Relaxed structures: Fm-3m Al(110) on F-43m GaN(110)

4 cells of Al(110) on 3 of GaN(110), with [1-10] along [1-1-2]; the film is strained by −2.1% and −2.1% in the plane and +2.3% along its normal. The learned potential PET-MAD placed the film on the substrate, for up to three pairs of terminations. DFT then relaxed up to 6 Å on each side of the interface, with the rest of the substrate held and the rest of the film rigid, and the same atoms of each slab alone.

The strained slab of Fm-3m Al(110) alone (Al36), relaxed in r2SCAN+rVV10:
36
Lattice="3.1795 4.4965 0 -6.359 4.4965 0 0 0 25.6" pbc="T T F"
Al -1.526 3.766 7.167
Al -4.706 6.014 7.167
Al 0.063 6.014 7.167
Al -3.116 8.263 7.167
Al -0.732 1.518 8.479
Al -3.911 3.766 8.479
Al 0.858 3.766 8.479
Al -2.321 6.014 8.479
Al -1.527 3.766 9.937
Al -4.706 6.014 9.937
Al 0.063 6.014 9.937
Al -3.116 8.263 9.937
Al -0.732 1.518 11.346
Al -3.911 3.766 11.346
Al 0.858 3.766 11.346
Al -2.321 6.015 11.346
Al -1.526 3.767 12.798
Al -4.706 6.015 12.798
Al 0.063 6.015 12.798
Al -3.116 8.263 12.798
Al -0.732 1.518 14.258
Al -3.912 3.766 14.258
Al 0.857 3.766 14.258
Al -2.322 6.015 14.258
Al -1.526 3.765 15.666
Al -4.705 6.013 15.666
Al 0.064 6.013 15.666
Al -3.116 8.261 15.666
Al -0.734 1.512 17.139
Al -3.913 3.761 17.139
Al 0.856 3.761 17.139
Al -2.323 6.009 17.139
Al -1.53 3.761 18.516
Al -4.709 6.009 18.516
Al 0.06 6.009 18.516
Al -3.12 8.257 18.516
